Relaxed surfaces of ThSr2O4 (Pbam)

Miller indices refer to the conventional cell with roughly a = 6.2 Å, b = 10.4 Å, c = 3.7 Å. A slab's termination, or an adsorbate's site, needn't be the most stable one. Unless it was free, the lattice is the bulk crystal's, which may come from another functional.

A (010) slab (8 O, 4 Sr and 2 Th atoms), relaxed in r2SCAN:
14
Lattice="3.6814 0 0 0 6.1459 0 0 0 25.0647" pbc="T T F"
O 0 1.825 8.009
Sr 1.841 0.472 8.181
O 1.841 4.581 9.481
Th 0 3.117 9.855
O 1.841 1.728 10.401
Sr 1.841 5.795 11.844
O 0 3.992 11.951
O 0 0.919 13.114
Sr 1.841 2.722 13.22
O 1.841 4.801 14.664
Th 0 0.044 15.21
O 1.841 1.508 15.584
Sr 1.841 3.545 16.884
O 0 4.898 17.055

A (111) slab (32 O, 16 Sr and 8 Th atoms), relaxed in r2SCAN:
56
Lattice="7.1641 0 0 1.8918 11.0111 0 0 0 26.8089" pbc="T T F"
O 1.619 2.866 8.083
O 4.838 4.602 8.235
Sr 3.106 8.409 8.33
O 2.181 10.562 8.418
Sr 6.405 2.809 8.55
O 7.922 7.981 8.758
Th 2.714 4.538 8.896
Th 7.241 10.13 8.935
O 4.532 1.169 9.123
Sr 5.946 6.466 9.313
Sr 2.014 0.903 9.445
O 5.088 9.272 9.446
O 7.726 4.929 9.948
O 3.372 6.542 9.915
O 7.08 1.882 10.84
O 2.955 3.588 10.946
Sr 1.353 7.37 11.219
O 7.426 9.837 11.18
Sr 4.615 1.847 11.533
O 6.037 7.062 11.798
Th 0.745 3.707 11.897
Th 5.243 9.185 11.868
O 2.574 0.299 11.975
Sr 4.02 5.58 12.278
O 3.112 8.524 12.606
Sr 2.006 10.978 12.554
O 5.745 3.893 12.847
O 1.545 5.553 12.995
O 5.216 0.929 13.814
O 1.016 2.589 13.962
O 5.541 8.969 14.203
Sr 6.647 6.515 14.254
Sr 2.741 0.902 14.531
O 4.187 6.183 14.834
Th 6.016 2.775 14.912
Th 3.41 8.308 14.941
O 2.616 10.431 15.01
Sr 2.146 4.635 15.275
O 8.391 7.656 15.629
Sr 7.3 10.123 15.59
O 3.806 2.894 15.863
O 6.846 4.6 15.969
O 6.199 1.552 16.86
O 5.281 10.951 16.894
Sr 4.747 5.579 17.364
O 3.565 8.221 17.363
Sr 0.815 0.016 17.496
O 2.23 5.313 17.686
Th 4.047 1.944 17.913
Th 1.411 7.363 17.873
O 7.895 9.512 18.051
Sr 7.52 3.672 18.259
O 6.472 6.931 18.39
Sr 5.547 9.084 18.479
O 1.923 1.88 18.573
O 5.142 3.616 18.726

A (110) slab (16 O, 8 Sr and 4 Th atoms), relaxed in r2SCAN:
28
Lattice="3.6814 0 0 0 12.2083 0 0 0 24.9456" pbc="T T F"
Sr 1.841 8.692 8.029
O 0 1.523 8.141
O 1.841 6.169 8.437
Sr 1.841 2.944 8.55
O 1.841 10.862 8.989
O 0 8.412 9.456
Th 0 12.162 9.676
Th 0 6.122 9.894
O 0 3.899 10.127
O 1.841 1.123 10.731
Sr 1.841 9.237 11.241
O 1.841 6.589 11.292
O 0 10.94 11.677
Sr 1.841 3.362 11.908
Sr 1.841 12.108 13.038
O 0 4.53 13.269
Sr 1.841 6.233 13.705
O 1.841 8.88 13.654
O 1.841 2.138 14.215
O 0 11.571 14.819
Th 0 9.347 15.052
Th 0 3.308 15.269
O 0 7.057 15.49
O 1.841 4.607 15.956
Sr 1.841 0.318 16.395
O 1.841 9.301 16.509
O 0 1.739 16.804
Sr 1.841 6.778 16.917

A (101) slab (32 O, 16 Sr and 8 Th atoms), relaxed in r2SCAN:
56
Lattice="7.1641 0 0 0 10.5484 0 0 0 28.3729" pbc="T T F"
O 0.365 0.316 8.227
O 4.247 1.895 8.46
Sr 1.245 8.779 8.647
Th 5.353 0.058 8.718
Sr 1.869 2.054 8.849
O 6.067 8.463 9.174
O 3.295 9.704 9.517
O 2.869 5.007 9.561
O 7.15 3.296 9.913
Sr 4.061 7.193 10.114
Sr 4.645 3.453 10.294
Th 0.818 5.303 10.33
O 1.513 7.432 10.744
O 5.543 0.376 10.967
O 5.819 5.82 11.148
O 2.539 2.014 11.296
Sr 6.624 8.626 11.7
Th 3.353 10.495 11.773
Sr 0.072 1.868 11.979
O 4.161 8.436 12.359
O 1.057 4.906 12.548
O 1.213 10.086 12.671
O 5.21 3.217 12.882
Sr 2.137 7.18 13.269
Th 6.001 5.285 13.415
Sr 2.755 3.367 13.517
O 6.812 7.358 13.93
O 3.647 0.425 14.073
O 3.858 5.699 14.3
O 0.694 2.084 14.443
Sr 4.75 8.641 14.856
Th 1.504 0.011 14.958
Sr 5.368 1.906 15.104
O 2.295 8.491 15.49
O 6.293 4.812 15.702
O 6.448 10.18 15.825
O 3.345 3.162 16.014
Sr 0.27 7.142 16.394
Th 4.152 5.22 16.6
Sr 0.882 3.351 16.673
O 4.966 7.288 17.077
O 1.687 0.546 17.225
O 1.962 5.65 17.406
O 5.993 2.158 17.629
Th 6.688 0.028 18.043
Sr 2.861 8.728 18.079
Sr 3.444 1.918 18.259
O 0.356 8.57 18.46
O 4.637 10.281 18.812
O 4.211 4.43 18.856
O 1.438 3.189 19.199
Sr 5.636 7.329 19.524
Sr 6.261 3.505 19.726
Th 2.153 5.332 19.655
O 3.258 7.169 19.913
O 7.14 5.59 20.145
